Relaxed structures from a DFT study of randomly placed B atoms on N sites in Ta2N (P-3m1); 12.1 per 100 lattice sites, or 36% of the N sites

They can include metastable forms, forms that only their symmetry keeps from distorting, and reference structures, such as a clean host or a free molecule. Many lattices were held, and may come from another functional. Learned potentials proposed many of the starting structures, and made any amorphous part.

A periodic cell (24 B, 42 N and 132 Ta atoms), relaxed in PBEsol with the lattice free:
198
Lattice="6.1988 -5.3637 9.7864 9.304 10.7328 -0.0007 -7.7438 8.0407 9.7807" pbc="T T T"
N -0.001 0.003 0.001
Ta 4.639 4.481 1.232
Ta 6.217 7.16 1.238
Ta 0.002 1.758 1.267
Ta 7.765 9.825 1.259
Ta 0.027 3.556 3.608
Ta 3.095 3.596 3.637
Ta 6.214 3.552 3.615
Ta 1.566 6.294 3.62
Ta 4.65 6.262 3.612
Ta 7.781 6.275 3.636
Ta 7.749 11.581 3.647
Ta 1.548 0.892 3.663
Ta 4.641 0.856 3.655
Ta 3.125 8.94 3.661
Ta 6.212 8.919 3.652
Ta 9.31 8.943 3.658
Ta 4.658 11.62 3.668
N 3.099 0.002 4.9
B -1.543 2.678 4.884
N 1.559 2.678 4.886
B 4.648 2.676 4.895
N 7.736 2.677 4.899
B 0.014 5.368 4.875
N 3.113 5.369 4.875
B 6.202 5.363 4.877
N 9.295 5.373 4.894
N 1.552 8.039 4.884
N 4.661 8.042 4.879
N 7.758 8.044 4.879
N 10.86 8.062 4.89
N 3.103 10.724 4.892
N 6.211 10.724 4.886
N 9.304 10.729 4.891
N 4.662 13.414 4.882
Ta 1.548 -0.903 6.129
Ta 4.652 -0.863 6.146
Ta 0.02 1.775 6.133
Ta 1.584 4.444 6.115
Ta -1.557 4.496 6.149
Ta 7.764 4.456 6.134
Ta 0.032 7.173 6.15
Ta 3.116 7.162 6.107
Ta 6.209 7.183 6.113
Ta 9.287 7.159 6.108
Ta 12.366 7.165 6.139
Ta 1.556 9.844 6.12
Ta 4.655 9.832 6.111
Ta 7.762 9.847 6.114
Ta 3.124 12.501 6.126
Ta 6.197 12.498 6.127
Ta 4.656 15.183 6.112
Ta 3.086 1.764 6.154
Ta 6.216 1.794 6.159
Ta 4.64 4.486 6.165
Ta 3.089 -1.774 8.527
Ta 6.203 -1.743 8.517
Ta 1.557 0.879 8.539
Ta 7.765 0.882 8.544
Ta 3.122 3.545 8.544
Ta 6.207 3.546 8.54
Ta 9.31 3.543 8.528
Ta -3.087 3.582 8.504
Ta 0.048 3.556 8.512
Ta 12.387 3.556 8.531
Ta -4.658 6.23 8.518
Ta 7.76 6.241 8.468
Ta -1.567 6.27 8.54
Ta 1.568 6.253 8.47
Ta 4.658 6.283 8.513
Ta 10.858 6.285 8.506
Ta 13.974 6.256 8.519
Ta -0.018 8.93 8.512
Ta 6.192 8.923 8.496
Ta 9.317 8.944 8.512
Ta -3.085 8.962 8.532
Ta 3.114 8.952 8.51
Ta 1.567 11.611 8.506
Ta 4.637 11.623 8.508
Ta 7.773 11.596 8.501
Ta -1.559 11.654 8.532
Ta -0.023 14.306 8.535
Ta 3.102 14.335 8.507
Ta 4.648 0.882 8.554
B 4.647 -2.68 9.787
B 7.755 -2.677 9.788
N 3.1 -0.002 9.782
N 6.207 0.001 9.779
N 9.3 0.005 9.781
B -1.543 2.672 9.78
N 1.549 2.674 9.787
N 4.653 2.685 9.785
N 7.761 2.683 9.784
N 10.858 2.685 9.786
N -3.1 5.362 9.777
B 0.004 5.365 9.783
B 3.109 5.359 9.79
B 6.209 5.353 9.79
B 9.314 5.353 9.783
B 12.404 5.361 9.786
B -4.645 8.041 9.777
N -1.544 8.046 9.786
B 7.763 8.041 9.779
N 10.858 8.048 9.782
B 1.564 8.055 9.787
N 4.657 8.051 9.782
N -3.097 10.722 9.784
B -0.002 10.734 9.788
N 3.099 10.73 9.784
B 6.203 10.725 9.777
N 9.31 10.722 9.778
N -1.546 13.41 9.781
B 1.55 13.421 9.786
B 4.653 13.413 9.788
N 0.011 16.098 9.783
N 3.109 16.099 9.78
Ta 4.661 -0.867 11.024
Ta 7.747 -0.856 11.024
Ta 0.022 1.774 11.038
Ta 3.102 1.788 11.021
Ta 6.209 1.798 11.01
Ta 9.313 1.794 11.021
Ta -1.583 4.468 11.05
Ta -3.085 7.136 11.031
Ta -6.208 7.158 11.04
Ta -1.566 9.816 11.038
Ta 4.638 9.831 11.033
Ta 10.876 9.845 11.023
Ta 7.792 9.858 11.044
Ta 1.572 15.227 11.038
Ta 4.645 15.227 11.041
Ta 1.535 4.45 11.061
Ta 4.655 4.423 11.07
Ta 7.766 4.436 11.062
Ta 10.868 4.426 11.074
Ta 0.006 7.177 11.061
Ta 3.131 7.154 11.068
Ta 6.199 7.155 11.059
Ta 9.331 7.152 11.061
Ta 12.379 7.164 11.065
Ta -4.624 9.847 11.065
Ta 1.564 9.869 11.078
Ta -0.033 12.547 11.058
Ta 3.09 12.506 11.069
Ta 6.202 12.51 11.098
Ta 3.094 -1.784 13.421
Ta 1.564 0.902 13.431
Ta 4.632 0.883 13.39
Ta -0.017 3.553 13.437
Ta 3.069 3.592 13.432
Ta 6.219 3.571 13.428
Ta 7.765 6.233 13.44
Ta -4.675 6.263 13.424
Ta -1.544 6.271 13.405
Ta 1.581 6.278 13.443
Ta 6.179 8.933 13.406
Ta 9.32 8.959 13.424
Ta 4.616 11.625 13.445
Ta 7.776 11.614 13.447
Ta 3.114 14.316 13.445
Ta 6.197 14.281 13.441
Ta 4.67 6.244 13.457
Ta 0.007 8.929 13.454
Ta 3.106 8.949 13.452
Ta 1.539 11.629 13.462
N 3.107 0.004 14.668
N -1.556 2.68 14.687
N 1.549 2.672 14.68
B 4.649 2.686 14.672
B -3.103 5.367 14.676
B 0.007 5.363 14.681
N 3.106 5.362 14.681
N 6.206 5.363 14.682
N -1.548 8.039 14.681
N 1.555 8.045 14.684
N 4.66 8.053 14.68
B 7.757 8.053 14.675
N 3.099 10.725 14.684
B 6.197 10.732 14.69
N 9.306 10.73 14.679
N 4.648 13.409 14.683
Ta -0.004 1.784 15.918
Ta 3.089 1.777 15.928
Ta -1.546 4.455 15.943
Ta 1.587 4.454 15.923
Ta 4.658 4.503 15.925
Ta 0.007 7.168 15.927
Ta 3.086 7.156 15.912
Ta 6.189 7.164 15.926
Ta 1.556 9.826 15.918
Ta 4.629 9.82 15.933
Ta 3.099 12.508 15.912
Ta 6.187 12.544 15.937
Ta 7.771 9.854 15.956
Ta -0.011 3.561 18.291
Ta 1.576 6.259 18.309
Ta 3.095 8.932 18.327
Ta 7.742 11.618 18.329

A periodic cell (24 B, 42 N and 132 Ta atoms), relaxed in PBEsol with the lattice free:
198
Lattice="10.8502 8.0495 0.0098 -4.6398 8.0477 9.7912 7.75 -8.0371 9.7904" pbc="T T T"
N 10.84 8.046 0.013
Ta 3.102 1.768 1.278
Ta 4.616 4.509 1.288
Ta 7.763 4.467 1.256
Ta 9.294 7.138 1.254
Ta 1.527 0.887 3.623
Ta -0.018 3.584 3.632
Ta 7.763 6.232 3.648
Ta 9.309 8.954 3.634
Ta 3.075 -1.805 3.655
Ta 4.67 0.919 3.656
Ta 7.756 0.872 3.661
Ta 3.124 3.583 3.653
Ta 6.205 3.602 3.654
Ta 9.327 3.588 3.651
Ta 4.662 6.289 3.68
Ta 10.856 6.266 3.661
N 4.638 -2.686 4.899
B 3.096 0.002 4.893
N 6.203 0.002 4.896
N 9.291 0.006 4.916
B 1.549 2.693 4.893
N 4.658 2.689 4.898
B 7.76 2.692 4.905
N 10.849 2.687 4.911
N 0.015 5.359 4.895
N 3.108 5.368 4.901
N 6.217 5.369 4.905
N 9.307 5.362 4.9
N 12.398 5.375 4.911
B 7.756 8.048 4.888
N 4.662 8.056 4.9
N 10.847 8.05 4.892
N 9.304 10.736 4.888
Ta 4.664 -0.914 6.134
Ta -0.019 1.778 6.124
Ta 6.191 1.79 6.142
Ta -1.535 4.462 6.125
Ta 1.563 4.502 6.146
Ta 4.667 4.461 6.135
Ta 10.848 4.467 6.146
Ta 3.145 7.144 6.147
Ta 9.315 7.138 6.14
Ta 4.665 9.839 6.124
Ta 7.744 9.866 6.123
Ta 6.158 -3.564 6.179
Ta 7.738 -0.856 6.169
Ta 3.113 1.808 6.154
Ta 9.326 1.797 6.157
Ta 12.396 1.811 6.167
Ta 7.76 4.5 6.158
Ta 13.934 4.474 6.153
Ta 0.02 7.133 6.167
Ta 6.196 7.15 6.153
Ta 12.384 7.152 6.158
Ta 3.109 -1.814 8.53
Ta 6.197 -1.803 8.549
Ta 12.378 -1.78 8.532
Ta 1.554 0.93 8.518
Ta 4.671 0.892 8.484
Ta 7.779 0.925 8.547
Ta 10.843 0.924 8.55
Ta 0.006 3.596 8.522
Ta 3.101 3.588 8.532
Ta 6.24 3.582 8.531
Ta -1.519 6.247 8.545
Ta 4.671 6.236 8.547
Ta 10.866 6.232 8.547
Ta -0.026 8.935 8.539
Ta 9.306 8.938 8.485
Ta 3.11 8.965 8.516
Ta 6.209 8.975 8.519
Ta 7.729 11.63 8.51
Ta 4.657 11.651 8.537
Ta 7.728 -4.453 8.554
Ta 9.282 -1.766 8.561
Ta 13.967 0.908 8.552
Ta 17.056 0.924 8.57
Ta 9.33 3.588 8.551
Ta 12.415 3.567 8.553
Ta 15.491 3.573 8.565
Ta 7.767 6.249 8.553
Ta 1.582 6.253 8.55
Ta 6.177 14.321 8.555
N 6.195 -5.355 9.795
B 9.298 -5.354 9.793
N 4.651 -2.678 9.793
N 7.753 -2.677 9.795
N 10.848 -2.664 9.802
B 13.95 -2.663 9.802
B 3.107 -0.009 9.784
B 6.216 0.004 9.79
N 9.308 0.004 9.793
B 12.402 0.018 9.805
N 15.493 0.006 9.804
N 1.558 2.691 9.787
B 4.659 2.693 9.786
N 7.759 2.699 9.79
N 10.864 2.702 9.794
N 13.95 2.693 9.798
N 0.001 5.367 9.793
N 3.106 5.365 9.793
N 6.214 5.371 9.794
N 9.313 5.368 9.801
N 12.411 5.372 9.795
N -1.546 8.047 9.799
B 4.659 8.045 9.793
B 10.859 8.042 9.797
B 1.558 8.052 9.804
B 7.758 8.051 9.803
B 0.011 10.744 9.803
N 3.114 10.737 9.791
N 6.202 10.739 9.795
B 9.305 10.739 9.796
N 4.657 13.41 9.798
B 7.75 13.418 9.803
Ta 7.708 -6.253 11.03
Ta 6.203 -3.58 11.028
Ta 7.78 -0.909 11.037
Ta 3.091 1.792 11.05
Ta 6.226 1.815 11.05
Ta 9.322 1.794 11.013
Ta 12.4 1.844 11.043
Ta 15.483 1.801 11.031
Ta 1.547 4.482 11.029
Ta 4.657 4.508 11.038
Ta 7.758 4.467 11.032
Ta 10.856 4.478 11.043
Ta 13.963 4.472 11.038
Ta -3.125 7.181 11.045
Ta -0.027 7.153 11.05
Ta 4.658 9.839 11.048
Ta 9.296 -3.565 11.05
Ta 4.666 -0.917 11.064
Ta 10.842 -0.872 11.064
Ta 13.978 -0.855 11.085
Ta -1.534 4.49 11.072
Ta 3.099 7.123 11.077
Ta 6.211 7.13 11.078
Ta 9.311 7.127 11.081
Ta 12.409 7.104 11.072
Ta 10.875 9.844 11.066
Ta 1.601 9.863 11.07
Ta 7.73 9.857 11.075
Ta 6.198 12.519 11.065
Ta 6.208 -1.806 13.438
Ta 9.317 -1.813 13.442
Ta 1.528 0.872 13.428
Ta 4.654 0.927 13.431
Ta 7.775 0.898 13.369
Ta 10.882 0.932 13.432
Ta 13.946 0.929 13.438
Ta -0.006 3.595 13.44
Ta 3.11 3.58 13.407
Ta 6.187 3.607 13.432
Ta 9.34 3.594 13.418
Ta 12.417 3.61 13.443
Ta 15.5 3.571 13.428
Ta 1.521 6.264 13.44
Ta 7.769 6.238 13.451
Ta 13.971 6.235 13.455
Ta 4.678 6.287 13.462
Ta 10.862 6.269 13.472
Ta 6.191 8.969 13.459
Ta 9.318 8.964 13.458
Ta 7.757 11.622 13.473
N 4.659 -2.681 14.683
B 3.105 -0.002 14.701
B 6.211 -0.001 14.687
B 9.321 0.007 14.679
B 1.552 2.685 14.696
N 4.653 2.7 14.692
B 7.759 2.696 14.674
N 10.856 2.706 14.684
N 13.959 2.707 14.682
B 3.095 5.374 14.697
N 6.199 5.373 14.694
N 9.305 5.371 14.689
N 12.409 5.375 14.697
B 7.752 8.051 14.702
N 10.856 8.052 14.706
N 9.308 10.731 14.71
Ta 9.326 1.812 15.946
Ta 7.764 4.518 15.925
Ta 10.86 4.472 15.928
Ta 13.937 4.487 15.932
Ta 4.653 -0.942 15.967
Ta 3.126 1.811 15.972
Ta 6.196 1.794 15.952
Ta 4.657 4.477 15.953
Ta 9.315 7.145 15.951
Ta 6.174 7.152 15.955
Ta 12.386 7.152 15.956
Ta 10.834 9.817 15.957
Ta 4.654 0.875 18.348
Ta 6.211 3.626 18.314
Ta 9.338 3.582 18.309
Ta 10.864 6.299 18.34

A periodic cell (24 B, 42 N and 132 Ta atoms), relaxed in PBEsol with the lattice free:
198
Lattice="-6.2026 5.3717 9.7922 -10.8489 -8.0508 -4.8962 3.0963 -10.7198 9.7762" pbc="T T T"
Ta -9.336 -7.176 -1.269
Ta -7.738 -4.497 -1.265
Ta -10.867 -9.836 -1.222
Ta -12.406 -7.16 -1.235
Ta -4.647 -4.499 -1.229
N -9.305 -10.727 0.015
B -7.756 -8.051 0.008
N -10.847 -8.041 0.003
N -12.398 -5.361 -0.01
B -9.308 -5.367 0.005
N -6.204 -5.373 0.007
B -4.65 -2.685 0.015
Ta -7.789 -11.598 1.28
Ta -9.318 -8.936 1.267
Ta -6.17 -8.935 1.282
Ta -10.858 -6.28 1.26
Ta -4.655 -6.281 1.251
Ta -7.732 -6.247 1.287
Ta -9.305 -3.569 1.318
Ta -6.205 -3.604 1.277
Ta -3.091 -3.618 1.293
Ta -4.633 -0.891 1.286
Ta -1.55 -0.861 1.271
Ta -7.737 -15.16 3.632
Ta -6.233 -12.474 3.635
Ta -10.837 -9.827 3.619
Ta -4.656 -9.83 3.648
Ta -12.374 -7.183 3.608
Ta -3.116 -7.156 3.645
Ta -13.943 -4.461 3.622
Ta -4.639 0.892 3.645
Ta -9.321 -12.501 3.65
Ta -7.76 -9.813 3.665
Ta -6.197 -7.171 3.653
Ta -9.286 -7.135 3.663
Ta -10.82 -4.468 3.664
Ta -7.76 -4.464 3.675
Ta -4.628 -4.483 3.653
Ta -1.558 -4.479 3.69
Ta -9.298 -1.778 3.678
Ta -6.199 -1.829 3.659
Ta -3.097 -1.791 3.67
N -6.204 -16.085 4.872
N -7.753 -13.395 4.879
B -4.655 -13.398 4.87
N -9.31 -10.708 4.884
N -6.202 -10.719 4.885
N -3.101 -10.715 4.867
N -10.85 -8.056 4.889
N -1.565 -8.05 4.884
N -7.757 -8.039 4.901
N -4.649 -8.046 4.887
B -12.395 -5.375 4.895
N -9.298 -5.369 4.911
B -6.195 -5.371 4.909
N -3.114 -5.386 4.899
N 0.001 -5.371 4.905
N -13.949 -2.686 4.891
N -10.853 -2.681 4.909
N -7.744 -2.679 4.914
N -4.655 -2.693 4.897
N -1.545 -2.687 4.9
N -9.298 0.011 4.895
B -6.206 0.002 4.891
N -3.107 -0.003 4.887
Ta -7.753 -16.981 6.129
Ta -9.308 -14.268 6.117
Ta -6.228 -14.312 6.118
Ta -10.827 -11.621 6.122
Ta -7.732 -11.606 6.109
Ta -4.649 -11.578 6.11
Ta -1.563 -11.579 6.103
Ta -9.292 -8.958 6.145
Ta -6.207 -8.926 6.118
Ta -3.099 -8.928 6.13
Ta 0.001 -8.92 6.113
Ta -10.829 -6.274 6.148
Ta -1.557 -6.276 6.127
Ta -15.505 -3.56 6.143
Ta -12.405 -3.552 6.146
Ta -9.296 -3.592 6.136
Ta -3.095 -3.602 6.115
Ta -0.016 -3.59 6.136
Ta -13.968 -0.892 6.136
Ta -4.626 -0.911 6.131
Ta -1.555 -0.91 6.115
Ta -3.104 1.774 6.106
Ta -12.36 -8.945 6.16
Ta -13.951 -6.273 6.19
Ta -7.761 -6.278 6.155
Ta -4.63 -6.284 6.153
Ta 1.522 -6.266 6.154
Ta -6.192 -3.558 6.152
Ta -10.832 -0.905 6.155
Ta -7.758 -0.902 6.157
Ta -6.186 1.815 6.152
Ta -10.846 -15.188 8.507
Ta -7.786 -15.192 8.502
Ta -12.401 -12.471 8.489
Ta -9.295 -12.46 8.5
Ta -6.19 -12.477 8.493
Ta -3.098 -12.492 8.475
Ta -0.026 -12.471 8.517
Ta -13.965 -9.857 8.543
Ta -7.755 -9.817 8.52
Ta -4.665 -9.802 8.513
Ta -1.526 -9.795 8.514
Ta 1.555 -9.822 8.515
Ta -12.372 -7.17 8.528
Ta -6.213 -7.157 8.522
Ta -3.114 -7.152 8.535
Ta -9.299 -7.135 8.549
Ta -0.021 -7.13 8.52
Ta -13.987 -4.488 8.526
Ta -7.775 -4.456 8.526
Ta -4.625 -4.467 8.517
Ta -1.547 -4.491 8.508
Ta -10.849 -4.442 8.532
Ta -12.397 -1.788 8.542
Ta -6.208 -1.813 8.546
Ta -3.129 -1.813 8.499
Ta -7.785 0.89 8.536
Ta -4.657 0.903 8.483
Ta -6.216 3.61 8.538
Ta -10.847 -9.824 8.551
Ta -15.523 -7.149 8.57
Ta -9.297 -1.793 8.558
B -10.851 -13.397 9.771
B -7.751 -13.395 9.772
B -4.655 -13.4 9.779
N -12.398 -10.721 9.783
N -9.289 -10.724 9.772
N -6.199 -10.716 9.768
B -3.1 -10.708 9.774
N -0.003 -10.712 9.785
N 3.087 -10.712 9.779
B -13.953 -8.042 9.801
N -10.859 -8.037 9.777
N -7.75 -8.034 9.765
N -4.643 -8.031 9.766
N -1.545 -8.039 9.765
B 1.543 -8.028 9.772
B -12.407 -5.359 9.795
N -9.307 -5.352 9.782
N -3.1 -5.35 9.767
B -6.203 -5.349 9.773
N -0.006 -5.348 9.768
N -10.864 -2.682 9.794
N -7.757 -2.679 9.795
N -4.654 -2.68 9.786
B -1.55 -2.683 9.768
N -9.303 -0.004 9.804
B -6.206 -0.002 9.803
B -3.097 -0.012 9.78
B -7.76 2.693 9.814
B -4.655 2.689 9.794
Ta -9.294 -14.34 11.038
Ta -10.84 -11.611 11.031
Ta -7.757 -11.592 11.03
Ta -4.68 -11.596 11.049
Ta -12.378 -8.921 11.035
Ta -9.285 -8.932 10.986
Ta -6.191 -8.901 10.991
Ta -3.096 -8.895 11.015
Ta -0.026 -8.922 11.032
Ta -10.846 -6.273 11.035
Ta -7.761 -6.257 11.023
Ta -4.63 -6.249 11.012
Ta -1.528 -6.232 10.997
Ta -9.304 -3.597 11.038
Ta -3.12 -3.594 11.02
Ta -6.222 -3.549 11.038
Ta -7.781 -0.91 11.062
Ta -4.643 -0.929 11.072
Ta -6.2 1.789 11.12
Ta -12.405 -12.495 13.433
Ta -9.289 -12.545 13.418
Ta -10.86 -9.828 13.386
Ta -7.733 -9.817 13.379
Ta -4.679 -9.825 13.387
Ta -9.312 -7.113 13.384
Ta -6.192 -7.08 13.381
Ta -3.06 -7.14 13.389
Ta -7.774 -4.435 13.427
Ta -4.683 -4.436 13.419
Ta -6.221 -1.764 13.455
B -9.299 -10.718 14.661
B -7.754 -8.021 14.653
B -4.657 -8.019 14.657
N -1.554 -8.026 14.659
N -6.205 -5.34 14.664
B -3.106 -5.337 14.669
N -4.649 -2.665 14.683
Ta -6.21 -8.958 15.932
Ta -1.564 -6.262 15.944
Ta -4.701 -6.215 15.936
Ta -3.087 -3.525 15.932
Ta -9.308 -8.926 15.968
